Relaxed point defects in ScNaHf2S6 (P-31m)

Each is one defect in a periodic cell, named by the atoms that it adds and removes. Nearby atoms may have rearranged, and its site needn't be the most stable one. Unless it was free, the lattice is the bulk crystal's, which may come from another functional.

One S vacancy (Hf12Na6S35Sc6), relaxed in r2SCAN:
59
Lattice="-9.5208 -5.4968 0 9.5208 -5.4968 0 -19.0415 0 13.8828" pbc="T T T"
Hf 0.126 -7.315 0.021
Sc -3.034 -5.497 0.007
Sc 3.314 -5.497 0.036
Hf 0.126 -3.678 0.021
Hf -3.015 -9.169 0.077
Hf -3.015 -1.824 0.077
S 2.281 -7.425 1.409
S -4.194 -7.334 1.41
S -4.194 -3.659 1.41
S 2.281 -3.569 1.409
S -0.905 -9.163 1.477
S -0.893 -5.497 1.473
S 5.438 -5.497 1.494
S -0.905 -1.831 1.477
Na -3.099 -5.497 3.487
Na 3.235 -5.497 3.487
Na -9.772 -5.497 3.565
S -5.272 -9.136 5.516
S -2.114 -7.362 5.516
S -8.458 -7.342 5.501
S -11.695 -5.497 5.547
S -5.316 -5.497 5.5
S 1.028 -5.497 5.497
S -8.458 -3.652 5.501
S -2.114 -3.631 5.516
S -5.272 -1.858 5.516
Hf -9.525 -9.159 6.934
Hf -6.351 -7.328 6.938
Sc -15.874 -5.497 6.942
Hf -6.351 -3.666 6.938
Hf -9.525 -1.835 6.934
Hf -12.706 -7.336 6.986
Sc -9.528 -5.497 6.961
Sc -3.178 -5.497 6.951
Hf -12.706 -3.658 6.986
S -13.779 -9.149 8.401
S -16.947 -7.359 8.378
S -10.59 -7.359 8.399
S -20.064 -5.497 8.376
S -13.742 -5.497 8.41
S -7.376 -5.497 8.383
S -16.947 -3.635 8.378
S -10.59 -3.634 8.399
S -13.779 -1.844 8.401
Na -22.087 -5.497 10.422
Na -15.947 -5.497 10.357
Na -9.441 -5.497 10.387
S -14.582 -7.245 12.332
S -14.582 -3.749 12.332
S -11.594 -5.497 12.415
S -17.822 -9.207 12.518
S -21.004 -7.369 12.463
S -24.274 -5.497 12.468
S -17.886 -5.497 12.458
S -21.004 -3.625 12.463
S -17.822 -1.787 12.518
Hf -15.6 -8.933 13.643
Hf -15.6 -2.061 13.643
Sc -9.596 -5.497 13.79
